Relaxed crystal structures

OsSn (P213), relaxed in r2SCAN:
{"group": "P2_13", "cell": {"a": 5.183}, "sites": [["Os", "4a", 0.362, 0.362, 0.362], ["Sn", "4a", 0.6612, 0.6612, 0.6612]]}
